Relaxed crystal structures

Li8VO6 (R-3), relaxed in r2SCAN:
{"group": "R-3", "cell": {"a": 5.32, "c": 14.807}, "sites": [["Li", "6c", 0, 0, 0.3401], ["Li", "18f", 0.0158, 0.3699, 0.8819], ["V", "3a", 0, 0, 0], ["O", "18f", 0.0098, 0.3078, 0.0779]]}

V2O3 (Ibca), relaxed in r2SCANh:
{"group": "Ibca", "cell": {"a": 9.324, "b": 9.308, "c": 9.481}, "sites": [["V", "8b", 0.25, 0.25, 0.25], ["V", "8c", 0.4671, 0, 0.25], ["V", "8d", 0.25, 0.4696, 0], ["V", "8e", 0, 0.25, 0.468], ["O", "16f", 0.391, 0.1534, 0.3788], ["O", "16f", 0.3817, 0.396, 0.1494], ["O", "16f", 0.1563, 0.3765, 0.3916]]}

VO2 (P21/c), relaxed in r2SCAN:
{"group": "P2_1/c", "cell": {"a": 5.483, "b": 5.271, "c": 5.393, "beta": 122.28}, "sites": [["V", "4e", 0.753, 0.1053, 0.0191], ["O", "4e", 0.0359, 0.8923, 0.217], ["O", "4e", 0.5511, 0.3618, 0.7049]]}

VO2 (P21/c), relaxed in HSE06:
{"group": "P2_1/c", "cell": {"a": 5.477, "b": 5.262, "c": 5.414, "beta": 122.57}, "sites": [["V", "4e", 0.7533, 0.1049, 0.0207], ["O", "4e", 0.0329, 0.8948, 0.2169], ["O", "4e", 0.5534, 0.3617, 0.7043]]}

LiV5O8 (R-3m), relaxed in r2SCAN:
{"group": "R-3m", "cell": {"a": 5.864, "c": 14.569}, "sites": [["Li", "3a", 0, 0, 0], ["V", "6c", 0, 0, 0.3777], ["V", "9d", 0.5, 0, 0.5], ["O", "6c", 0, 0, 0.2467], ["O", "18h", 0.1599, 0.8401, 0.0902]]}

LiV5O8 (Pmna), relaxed in r2SCAN:
{"group": "Pmna", "cell": {"a": 5.862, "b": 5.934, "c": 8.321}, "sites": [["Li", "2a", 0, 0, 0], ["V", "2d", 0, 0.5, 0], ["V", "4g", 0.25, 0.7525, 0.25], ["V", "4h", 0, 0.2459, 0.3785], ["O", "4h", 0, 0.9835, 0.2547], ["O", "4h", 0, 0.5097, 0.2453], ["O", "8i", 0.2396, 0.2614, 0.9897]]}
